Relaxed surfaces of AgBiOTe (P4/nmm)

Miller indices refer to the conventional cell with roughly a = 4.1 Å, c = 10.2 Å. A slab's termination, or an adsorbate's site, needn't be the most stable one. Unless it was free, the lattice is the bulk crystal's, which may come from another functional.

A (102) slab (8 Ag, 8 Bi, 8 O and 8 Te atoms), relaxed in r2SCAN+rVV10:
32
Lattice="4.0744 0 0 0 12.9389 0 0 0 25.537" pbc="T T F"
Te 1.019 5.657 7.253
O 1.019 1.97 7.574
Ag 1.019 8.438 7.596
Bi 3.056 2.885 8.258
Bi 1.019 12.823 8.26
Te 3.056 10.132 8.443
Ag 3.056 6.942 8.69
O 3.056 0.718 8.959
Ag 1.019 5.815 10.186
O 1.019 12.434 10.474
Te 1.019 3.061 10.754
Bi 1.019 10.159 11.135
Bi 3.056 0.305 11.385
Te 3.056 7.519 11.568
Ag 3.056 4.707 11.959
O 3.056 11.099 11.994
O 1.019 9.755 13.543
Ag 1.019 3.208 13.578
Te 1.019 0.396 13.969
Bi 1.019 7.611 14.152
Bi 3.056 10.695 14.402
Te 3.056 4.855 14.783
O 3.056 8.42 15.063
Ag 3.056 2.101 15.351
O 1.019 7.197 16.578
Ag 1.019 0.974 16.847
Te 1.019 10.722 17.094
Bi 1.019 5.031 17.279
Bi 3.056 8.031 17.277
Ag 3.056 12.416 17.941
O 3.056 5.945 17.963
Te 3.056 2.259 18.284

A (100) slab (6 Ag, 6 Bi, 6 O and 6 Te atoms), relaxed in r2SCAN+rVV10:
24
Lattice="4.0744 0 0 0 10.0505 0 0 0 24.6461" pbc="T T F"
Te 1.019 2.264 6.968
Ag 3.056 0.42 7.394
O 3.056 5.155 7.431
Bi 1.019 6.192 7.533
Bi 3.056 3.65 8.98
Te 3.056 8.18 8.957
Ag 1.019 0.249 9.254
O 1.019 5.036 9.315
Ag 3.056 10.025 11.276
Te 1.019 2.036 11.377
O 3.056 5.07 11.395
Bi 1.019 6.162 11.392
Bi 3.056 3.888 13.254
O 1.019 4.981 13.251
Te 3.056 8.015 13.269
Ag 1.019 0.026 13.37
O 3.056 5.015 15.331
Ag 3.056 9.802 15.392
Te 1.019 1.87 15.689
Bi 1.019 6.401 15.666
Bi 3.056 3.859 17.113
O 1.019 4.896 17.215
Ag 1.019 9.63 17.252
Te 3.056 7.786 17.678

A (101) slab (6 Ag, 6 Bi, 6 O and 6 Te atoms), relaxed in r2SCAN+rVV10:
24
Lattice="4.0744 0 0 0 10.8449 0 0 0 24.798" pbc="T T F"
Bi 1.019 3.122 7.581
O 3.056 4.132 7.914
Ag 1.019 9.702 8.017
Te 3.056 0.747 8.122
Te 1.019 6.979 8.563
Ag 3.056 8.678 9.623
O 1.019 3.554 9.673
Bi 3.056 4.831 9.964
Bi 1.019 1.625 11.098
Ag 1.019 8.033 11.411
O 3.056 2.722 11.506
Te 3.056 10.051 12.087
Te 1.019 5.516 12.711
O 1.019 2 13.292
Ag 3.056 7.534 13.387
Bi 3.056 3.097 13.7
Bi 1.019 10.736 14.834
O 3.056 1.168 15.125
Ag 1.019 6.889 15.175
Te 3.056 8.588 16.235
Te 1.019 3.975 16.676
Ag 3.056 5.865 16.781
O 1.019 0.59 16.884
Bi 3.056 1.6 17.217

A (201) slab (12 Ag, 12 Bi, 12 O and 12 Te atoms), relaxed in r2SCAN+rVV10:
48
Lattice="4.0744 0 0 0 20.5097 0 0 0 26.4397" pbc="T T F"
Te 3.056 1.456 7.512
Ag 1.019 20.101 7.687
Bi 1.019 13.588 8.301
O 1.019 4.214 8.406
O 3.056 14.632 8.447
Bi 3.056 5.205 8.676
Te 1.019 17.494 8.717
Te 3.056 11.295 9.113
Ag 1.019 9.419 9.212
Ag 3.056 19.464 9.423
Bi 1.019 2.473 9.708
O 3.056 3.815 10.263
O 1.019 14.303 10.302
Bi 3.056 15.68 10.34
Te 1.019 6.971 10.413
Ag 3.056 8.953 11.107
Ag 1.019 18.977 11.297
Te 3.056 0.511 11.783
Bi 1.019 12.666 12.045
O 1.019 3.505 12.315
O 3.056 13.762 12.299
Bi 3.056 4.588 12.508
Te 1.019 16.687 13.008
Ag 1.019 8.402 13.067
Te 3.056 10.435 13.432
Ag 3.056 18.72 13.372
Bi 1.019 2.024 13.932
O 3.056 3.107 14.124
O 1.019 13.36 14.14
Bi 3.056 14.456 14.395
Te 1.019 6.102 14.656
Ag 3.056 8.145 15.143
Ag 1.019 18.17 15.333
Te 3.056 20.151 16.027
Bi 1.019 11.442 16.1
O 3.056 12.819 16.138
O 1.019 2.798 16.176
Bi 3.056 4.14 16.732
Ag 1.019 7.658 17.017
Ag 3.056 17.703 17.228
Te 1.019 15.827 17.327
Te 3.056 9.629 17.723
Bi 1.019 1.407 17.764
O 3.056 2.399 18.033
O 1.019 12.49 17.992
Bi 3.056 13.534 18.139
Ag 3.056 7.021 18.753
Te 1.019 5.157 18.928

A (112) slab (10 Ag, 10 Bi, 10 O and 10 Te atoms), relaxed in r2SCAN+rVV10:
40
Lattice="5.7621 0 0 0 11.5851 0 0 0 25.768" pbc="T T F"
Te 2.881 9.909 7.526
Bi 0 3.135 7.711
Te 2.881 5.03 7.807
Ag 1.499 7.504 7.97
Ag 4.264 7.504 7.97
O 1.348 1.504 8.06
O 4.414 1.504 8.06
Bi 0 11.295 8.576
Bi 2.881 1.74 9.662
Te 0 8.336 10.183
Ag 1.485 5.827 10.291
Ag 4.277 5.827 10.291
O 1.44 0.037 10.401
O 4.322 0.037 10.401
Te 0 3.437 10.627
Bi 2.881 9.889 10.867
Bi 0 0.292 12.287
Te 2.881 6.876 12.63
Ag 1.486 4.42 12.884
Ag 4.276 4.42 12.884
O 1.404 10.213 12.884
O 4.358 10.213 12.884
Te 2.881 1.964 13.138
Bi 0 8.548 13.481
Bi 2.881 10.537 14.901
Te 0 5.404 15.141
O 1.44 8.804 15.367
O 4.322 8.804 15.367
Ag 1.485 3.014 15.477
Ag 4.277 3.014 15.477
Te 0 0.504 15.585
Bi 2.881 7.101 16.106
Bi 0 9.131 17.192
O 1.348 7.337 17.708
O 4.414 7.337 17.708
Ag 1.499 1.337 17.798
Ag 4.264 1.337 17.798
Te 2.881 3.811 17.961
Bi 0 5.705 18.057
Te 2.881 10.517 18.242

A (111) slab (8 Ag, 8 Bi, 8 O and 8 Te atoms), relaxed in r2SCAN+rVV10 with the first 12 atoms held:
32
Lattice="5.7621 0 0 2.8811 10.4553 0 0 0 25.538" pbc="T T F"
Te 2.881 6.5 10.819
O 1.441 3.243 11.384
O 4.322 3.243 11.384
Te 5.762 10.441 11.949
Bi 5.762 1.697 12.44
Ag 4.322 8.074 12.769
Ag 7.203 8.074 12.769
Bi 2.881 3.995 13.098
Te 5.762 5.706 13.589
O 1.441 2.449 14.154
O 4.322 2.449 14.154
Te 2.881 9.647 14.719
Te 5.713 7.171 7.686
Ag 7.109 9.422 7.756
Bi 2.785 5.637 8.002
Te 5.888 0.806 8.717
O 1.528 4.041 8.759
O 4.209 4.102 8.782
Ag 4.854 9.142 9.521
Bi 2.941 2.541 9.696
Bi 5.775 4.771 10.206
Ag 7.908 9.227 10.403
Ag 3.616 6.92 15.135
Bi 2.868 0.921 15.332
Bi 5.702 3.151 15.842
Ag 6.67 7.005 16.017
O 4.434 1.59 16.756
O 1.353 1.65 16.779
Te 2.756 4.886 16.821
Bi 0.096 0.055 17.536
Ag 4.416 6.726 17.782
Te 5.811 8.976 17.852

A (001) slab (8 Ag, 8 Bi, 8 O and 8 Te atoms), relaxed in r2SCAN+rVV10 with the first 16 atoms held:
32
Lattice="5.7621 0 0 0 5.7621 0 0 0 34.5609" pbc="T T F"
Te 4.322 0 13.18
Te 1.441 2.881 13.18
Ag 0 1.441 15.23
Ag 2.881 1.441 15.23
Ag 0 4.322 15.23
Ag 2.881 4.322 15.23
Te 1.441 0 17.28
Te 4.322 2.881 17.28
Bi 4.322 0 19.06
Bi 1.441 2.881 19.06
O 0 1.441 20.256
O 2.881 1.441 20.256
O 0 4.322 20.256
O 2.881 4.322 20.256
Bi 1.441 0 21.451
Bi 4.322 2.881 21.451
Te 1.441 0 7.319
Bi 4.322 0 9.038
Bi 1.441 2.881 9.038
O 2.935 1.495 10.209
O 5.708 1.495 10.209
O 2.935 4.267 10.209
O 5.708 4.267 10.209
Bi 1.441 0 11.34
Bi 4.322 2.881 11.46
Te 4.322 0 23.242
Te 1.441 2.881 23.242
Ag 2.898 1.458 25.308
Ag 5.745 1.458 25.308
Ag 2.898 4.304 25.308
Ag 5.745 4.304 25.308
Te 4.322 2.881 27.25

A (001) slab (8 Ag, 8 Bi, 8 O and 8 Te atoms), relaxed in r2SCAN+rVV10:
32
Lattice="5.7621 0 0 0 5.7621 0 0 0 34.5609" pbc="T T F"
Te 0.753 0 8.686
Ag 2.881 1.441 8.723
Te 5.009 2.881 8.686
Ag 2.881 4.322 8.723
Bi 4.408 0 11.069
Bi 1.354 2.881 11.069
O 0 1.441 12.24
O 0 4.322 12.24
O 2.881 1.441 12.265
O 2.881 4.322 12.265
Bi 1.515 0 13.455
Bi 4.247 2.881 13.455
Te 4.328 0 15.23
Te 1.434 2.881 15.23
Ag 0 1.441 17.292
Ag 2.881 1.441 17.269
Ag 0 4.322 17.292
Ag 2.881 4.322 17.269
Te 1.447 0 19.331
Te 4.315 2.881 19.331
Bi 4.396 0 21.106
Bi 1.366 2.881 21.106
O 0 1.441 22.296
O 2.881 1.441 22.32
O 0 4.322 22.296
O 2.881 4.322 22.32
Bi 1.527 0 23.492
Bi 4.235 2.881 23.492
Ag 0 1.441 25.838
Ag 0 4.322 25.838
Te 3.634 0 25.875
Te 2.128 2.881 25.875

A (100) slab (10 Ag, 10 Bi, 10 O and 10 Te atoms), relaxed in r2SCAN+rVV10 with the first 16 atoms held:
40
Lattice="4.0744 0 0 0 10.0505 0 0 0 32.7949" pbc="T T F"
Ag 1.019 0 13.342
Bi 3.056 3.83 13.342
O 1.019 5.025 13.342
Te 3.056 8 13.342
Ag 3.056 0 15.379
Te 1.019 2.05 15.379
O 3.056 5.025 15.379
Bi 1.019 6.221 15.379
Ag 1.019 0 17.416
Bi 3.056 3.83 17.416
O 1.019 5.025 17.416
Te 3.056 8 17.416
Ag 3.056 0 19.453
Te 1.019 2.05 19.453
O 3.056 5.025 19.453
Bi 1.019 6.221 19.453
Te 1.019 2.245 6.964
Ag 3.056 0.412 7.428
O 3.056 5.15 7.43
Bi 1.019 6.179 7.534
Bi 3.056 3.63 8.985
Te 3.056 8.161 8.998
Ag 1.019 0.215 9.277
O 1.019 5.025 9.316
Te 1.019 2.056 11.346
Ag 3.056 10.024 11.3
O 3.056 5.053 11.415
Bi 1.019 6.135 11.376
Bi 3.056 3.915 21.419
O 1.019 4.997 21.38
Te 3.056 7.995 21.449
Ag 1.019 0.027 21.495
O 3.056 5.025 23.479
Ag 3.056 9.835 23.518
Te 1.019 1.89 23.797
Bi 1.019 6.42 23.81
Bi 3.056 3.871 25.261
O 1.019 4.9 25.365
Ag 1.019 9.639 25.367
Te 3.056 7.805 25.831

A (101) slab (10 Ag, 10 Bi, 10 O and 10 Te atoms), relaxed in r2SCAN+rVV10 with the first 16 atoms held:
40
Lattice="4.0744 0 0 0 10.8449 0 0 0 32.3499" pbc="T T F"
Te 1.019 5.501 12.573
O 1.019 1.978 13.343
Ag 3.056 7.401 13.343
Bi 3.056 3.086 13.792
Bi 1.019 0.105 14.782
O 3.056 1.213 15.231
Ag 1.019 6.635 15.231
Te 3.056 8.535 16.001
Te 1.019 3.97 16.349
O 1.019 0.448 17.119
Ag 3.056 5.87 17.119
Bi 3.056 1.555 17.568
Bi 1.019 9.419 18.558
Ag 1.019 5.105 19.007
O 3.056 10.527 19.007
Te 3.056 7.005 19.777
Bi 1.019 3.121 7.557
O 3.056 4.129 7.876
Ag 1.019 9.708 8.001
Te 3.056 0.746 8.152
Te 1.019 7.003 8.567
O 1.019 3.543 9.648
Ag 3.056 8.721 9.631
Bi 3.056 4.837 9.945
Bi 1.019 1.661 11.088
Ag 1.019 8.078 11.411
O 3.056 2.717 11.521
Te 3.056 10.052 12.158
Te 1.019 2.453 20.192
O 1.019 9.789 20.828
Ag 3.056 4.427 20.939
Bi 3.056 0 21.261
Bi 1.019 7.668 22.405
Ag 1.019 3.784 22.719
O 3.056 8.963 22.702
Te 3.056 5.503 23.783
Te 1.019 0.914 24.197
Ag 3.056 2.797 24.349
O 1.019 8.376 24.474
Bi 3.056 9.384 24.792

A (201) slab (18 Ag, 18 Bi, 18 O and 18 Te atoms), relaxed in r2SCAN+rVV10 with the first 26 atoms held:
72
Lattice="4.0744 0 0 0 20.5097 0 0 0 32.4295" pbc="T T F"
Ag 1.019 8.434 13.22
Ag 3.056 18.689 13.22
Te 3.056 10.443 13.627
Bi 1.019 1.932 13.981
O 3.056 3.104 14.218
O 1.019 13.359 14.218
Bi 3.056 14.53 14.456
Te 1.019 6.02 14.809
Ag 3.056 8.029 15.216
Ag 1.019 18.284 15.216
Te 3.056 20.293 15.624
Bi 1.019 11.783 15.977
O 1.019 2.699 16.215
O 3.056 12.954 16.215
Bi 3.056 3.871 16.452
Te 1.019 15.87 16.806
Ag 1.019 7.624 17.213
Ag 3.056 17.879 17.213
Te 3.056 9.634 17.62
Bi 1.019 1.123 17.974
O 3.056 2.294 18.211
O 1.019 12.549 18.211
Bi 3.056 13.721 18.449
Te 1.019 5.21 18.802
Ag 3.056 7.22 19.21
Ag 1.019 17.474 19.21
Te 3.056 1.535 7.455
Ag 1.019 20.168 7.651
Bi 1.019 13.562 8.303
O 1.019 4.318 8.432
O 3.056 14.596 8.415
Te 1.019 17.506 8.606
Bi 3.056 5.287 8.743
Te 3.056 11.273 9.221
Ag 3.056 19.44 9.344
Ag 1.019 9.408 9.361
Bi 1.019 2.494 9.673
O 3.056 3.859 10.288
O 1.019 14.283 10.295
Bi 3.056 15.724 10.303
Te 1.019 6.983 10.603
Ag 1.019 19.043 11.219
Ag 3.056 8.995 11.262
Te 3.056 0.586 11.655
Bi 1.019 12.726 12.024
O 1.019 3.51 12.34
O 3.056 13.754 12.299
Bi 3.056 4.559 12.494
Te 1.019 16.675 12.832
Te 3.056 19.488 19.597
Bi 1.019 11.095 19.935
O 1.019 1.899 20.13
O 3.056 12.143 20.09
Bi 3.056 2.928 20.406
Te 1.019 15.067 20.775
Ag 1.019 6.658 21.167
Ag 3.056 17.12 21.21
Te 3.056 8.67 21.827
O 3.056 1.371 22.134
O 1.019 11.794 22.141
Bi 1.019 20.439 22.127
Bi 3.056 13.16 22.756
Ag 3.056 6.245 23.069
Ag 1.019 16.723 23.085
Te 1.019 4.38 23.209
Bi 1.019 10.366 23.687
Te 3.056 18.657 23.824
O 1.019 1.057 24.014
O 3.056 11.336 23.997
Bi 3.056 2.092 24.127
Ag 3.056 15.995 24.779
Te 1.019 14.118 24.975

A (112) slab (16 Ag, 16 Bi, 16 O and 16 Te atoms), relaxed in r2SCAN+rVV10 with the first 20 atoms held:
64
Lattice="5.7621 0 0 0 11.5851 0 0 0 33.2663" pbc="T T F"
Te 2.881 1.925 13.114
Bi 0 8.459 13.539
Bi 2.881 10.533 14.728
Te 0 5.482 15.153
Ag 1.441 2.987 15.383
Ag 4.322 2.987 15.383
O 1.441 8.78 15.383
O 4.322 8.78 15.383
Te 0 0.492 15.613
Bi 2.881 7.026 16.039
Bi 0 9.1 17.228
Te 2.881 4.049 17.653
Ag 1.441 1.554 17.883
Ag 4.322 1.554 17.883
O 1.441 7.347 17.883
O 4.322 7.347 17.883
Te 2.881 10.644 18.113
Bi 0 5.593 18.538
Bi 2.881 7.667 19.727
Te 0 2.616 20.152
Te 2.881 9.889 7.525
Bi 0 3.161 7.746
Te 2.881 5.031 7.822
Ag 1.491 7.485 7.984
Ag 4.271 7.485 7.984
O 1.35 1.521 8.071
O 4.412 1.521 8.071
Bi 0 11.329 8.583
Bi 2.881 1.75 9.683
Te 0 8.352 10.188
Ag 1.482 5.818 10.313
Ag 4.28 5.818 10.313
O 1.445 0.035 10.388
O 4.317 0.035 10.388
Te 0 3.438 10.66
Bi 2.881 9.874 10.726
Bi 0 0.252 12.349
Te 2.881 6.931 12.609
Ag 1.474 4.475 12.925
Ag 4.289 4.475 12.925
O 1.409 10.19 12.931
O 4.353 10.19 12.931
Ag 1.407 0.067 20.341
Ag 4.355 0.067 20.341
O 1.472 5.936 20.336
O 4.29 5.936 20.336
Te 0 9.196 20.657
Bi 2.881 4.289 20.918
Bi 0 6.253 22.541
Te 2.881 1.104 22.606
O 1.436 4.506 22.879
O 4.326 4.506 22.879
Ag 1.399 10.309 22.954
Ag 4.363 10.309 22.954
Te 2.881 7.775 23.078
Bi 0 2.792 23.583
Bi 2.881 4.798 24.684
O 1.531 3.02 25.195
O 4.231 3.02 25.195
Ag 1.39 8.642 25.282
Ag 4.372 8.642 25.282
Te 0 11.095 25.444
Bi 2.881 1.38 25.521
Te 0 6.238 25.741

A (102) slab (12 Ag, 12 Bi, 12 O and 12 Te atoms), relaxed in r2SCAN+rVV10 with the first 16 atoms held:
48
Lattice="4.0744 0 0 0 12.9389 0 0 0 31.8667" pbc="T T F"
Ag 1.019 3.316 13.56
O 1.019 9.786 13.56
Te 1.019 0.441 13.851
Bi 3.056 10.714 14.313
Bi 1.019 7.574 14.389
Te 3.056 4.909 14.851
Ag 3.056 2.033 15.142
O 3.056 8.503 15.142
Ag 1.019 0.75 16.725
O 1.019 7.22 16.725
Te 1.019 10.814 17.016
Bi 3.056 8.148 17.477
Bi 1.019 5.008 17.554
Te 3.056 2.343 18.016
O 3.056 5.937 18.307
Ag 3.056 12.406 18.307
Te 1.019 5.648 7.286
O 1.019 1.979 7.565
Ag 1.019 8.424 7.607
Bi 3.056 2.909 8.248
Bi 1.019 12.813 8.193
Te 3.056 10.12 8.435
Ag 3.056 6.947 8.742
O 3.056 0.7 8.908
Ag 1.019 5.847 10.246
O 1.019 12.426 10.396
Te 1.019 3.076 10.741
Bi 1.019 10.068 11.15
Bi 3.056 0.278 11.252
Te 3.056 7.536 11.622
Ag 3.056 4.725 12.001
O 3.056 11.084 11.977
O 1.019 4.638 19.89
Ag 1.019 10.997 19.865
Te 1.019 8.186 20.245
Bi 1.019 2.505 20.615
Bi 3.056 5.654 20.717
Te 3.056 12.647 21.126
O 3.056 3.296 21.471
Ag 3.056 9.875 21.621
O 1.019 2.083 22.959
Ag 1.019 8.776 23.125
Te 1.019 5.603 23.432
Bi 1.019 12.813 23.619
Bi 3.056 2.909 23.673
O 3.056 0.805 24.302
Ag 3.056 7.298 24.26
Te 3.056 10.074 24.58

A (001) slab with Ag2Te2 beyond the crystal's formula (4 Ag, 2 Bi, 2 O and 4 Te atoms), relaxed in r2SCAN+rVV10:
12
Lattice="4.0744 0 0 0 4.0744 0 0 0 28.6107" pbc="T T F"
Te 3.056 3.056 7.279
Ag 3.056 1.019 9.197
Ag 1.019 3.056 9.197
Te 1.019 1.019 11.286
Bi 3.056 3.056 13.116
O 3.056 1.019 14.305
O 1.019 3.056 14.305
Bi 1.019 1.019 15.494
Te 3.056 3.056 17.325
Ag 3.056 1.019 19.414
Ag 1.019 3.056 19.414
Te 1.019 1.019 21.331

A (001) slab with Bi4Te2O4 beyond the crystal's formula (4 Ag, 8 Bi, 8 O and 6 Te atoms), relaxed in r2SCAN+rVV10:
26
Lattice="4.0744 0 0 0 8.1488 0 0 0 30.4607" pbc="T T F"
Te 1.019 2.83 7.132
Bi 3.056 1.376 8.781
Bi 3.056 4.991 9.064
O 1.019 5.087 10.09
O 3.056 6.935 10.141
O 1.019 1.041 10.239
O 3.056 3.083 10.209
Bi 1.019 7.112 11.243
Bi 1.019 2.877 11.521
Te 3.056 1.008 13.166
Te 3.056 5.092 13.186
Ag 3.056 3.055 15.205
Ag 1.019 5.105 15.203
Ag 1.019 1.02 15.256
Ag 3.056 7.119 15.257
Te 1.019 3.067 17.295
Te 1.019 7.131 17.274
Bi 3.056 1.198 18.939
Bi 3.056 5.112 19.217
O 3.056 3.033 20.222
O 1.019 0.992 20.252
O 1.019 5.289 20.319
O 3.056 7.137 20.37
Bi 1.019 7.232 21.397
Bi 1.019 2.699 21.679
Te 3.056 1.245 23.329

A (001) slab with Bi2O4 beyond the crystal's formula (4 Ag, 6 Bi, 8 O and 4 Te atoms), relaxed in r2SCAN+rVV10:
22
Lattice="5.7621 0 0 0 5.7621 0 0 0 26.9012" pbc="T T F"
Bi 4.322 0 7.142
O 2.975 1.346 8.182
O 5.668 1.346 8.182
O 2.975 4.416 8.182
O 5.668 4.416 8.182
Bi 1.441 0 9.166
Bi 4.322 2.881 9.167
Te 1.441 2.881 11.439
Te 4.322 0 11.499
Ag 0.008 1.441 13.451
Ag 2.873 1.441 13.451
Ag 0.008 4.322 13.451
Ag 2.873 4.322 13.451
Te 4.322 2.881 15.402
Te 1.441 0 15.462
Bi 4.322 0 17.734
Bi 1.441 2.881 17.736
O 2.975 1.535 18.719
O 5.668 1.535 18.719
O 2.975 4.227 18.719
O 5.668 4.227 18.719
Bi 4.322 2.881 19.76

A (001) slab with Ag2Te4 beyond the crystal's formula (6 Ag, 4 Bi, 4 O and 8 Te atoms), relaxed in r2SCAN+rVV10:
22
Lattice="5.7621 0 0 0 5.7621 0 0 0 28.6107" pbc="T T F"
Te 1.902 3.352 7.503
Te 3.86 5.291 7.503
Ag 2.881 1.441 9.275
Ag 0 4.322 9.292
Ag 0 1.441 9.465
Te 4.261 2.938 11.275
Te 1.501 5.705 11.275
Bi 4.406 0.014 13.111
Bi 1.356 2.867 13.111
O 0 1.441 14.32
O 2.881 1.441 14.29
O 0 4.322 14.314
O 2.881 4.322 14.297
Bi 1.525 0.014 15.499
Bi 4.237 2.867 15.499
Te 1.38 2.938 17.336
Te 4.382 5.705 17.336
Ag 2.881 1.441 19.145
Ag 0 1.441 19.336
Ag 2.881 4.322 19.319
Te 4.784 3.352 21.108
Te 0.979 5.291 21.108

A (001) slab with Bi2Te6O2 beyond the crystal's formula (6 Ag, 8 Bi, 8 O and 12 Te atoms), relaxed in r2SCAN+rVV10:
34
Lattice="4.0744 0 0 0 8.1488 0 0 0 38.6612" pbc="T T F"
Te 3.735 5.968 7.694
Te 0.141 0.16 8.985
Ag 1.77 4.958 9.312
Te 1.067 3.056 11.165
Te 1.009 7.172 11.314
Bi 3.216 4.761 12.824
Bi 3.046 0.933 13.057
O 0.994 5.036 14.207
O 3.034 7.184 14.242
O 1.032 1.028 14.256
O 3.086 3.028 14.257
Bi 1.028 7.022 15.321
Bi 1.039 3.036 15.406
Te 3.067 1.01 17.309
Te 3.047 5.092 17.299
Ag 1.022 1.028 19.33
Ag 3.052 3.046 19.331
Ag 1.018 5.094 19.33
Ag 3.057 7.129 19.331
Te 1.007 3.065 21.352
Te 1.027 7.132 21.362
Bi 3.036 1.038 23.256
Bi 3.046 5.201 23.34
O 0.989 1.046 24.404
O 3.042 3.046 24.405
O 1.04 5.039 24.419
O 3.08 7.187 24.455
Bi 1.029 3.142 25.604
Bi 0.858 7.462 25.837
Te 3.066 5.052 27.347
Te 3.008 1.019 27.496
Ag 2.304 7.265 29.349
Te 3.934 3.914 29.677
Te 0.34 6.256 30.967

A (001) slab with Ag4Bi2Te4 beyond the crystal's formula (8 Ag, 6 Bi, 4 O and 8 Te atoms, net moment 1.1 μB), relaxed in r2SCAN+rVV10:
26
Lattice="4.0744 0 0 0 8.1488 0 0 0 32.1702" pbc="T T F"
Bi 1.019 3.067 8.423
Te 3.056 0.758 8.895
Te 3.056 5.376 8.88
Ag 3.056 3.055 10.923
Ag 1.019 1.014 11.014
Ag 1.019 5.094 10.998
Ag 3.056 7.127 11.176
Te 1.019 3.064 13.061
Te 1.019 7.126 13.138
Bi 3.056 1.035 14.877
Bi 3.056 5.073 14.903
O 1.019 1.031 16.079
O 3.056 3.044 16.091
O 1.019 5.079 16.096
O 3.056 7.144 16.074
Bi 1.019 3.04 17.293
Bi 1.019 7.15 17.267
Te 3.056 5.098 19.032
Te 3.056 1.011 19.11
Ag 1.019 5.096 20.995
Ag 1.019 1.02 21.247
Ag 3.056 3.06 21.157
Ag 3.056 7.129 21.172
Te 1.019 3.317 23.276
Te 1.019 6.847 23.29
Bi 3.056 1.007 23.747
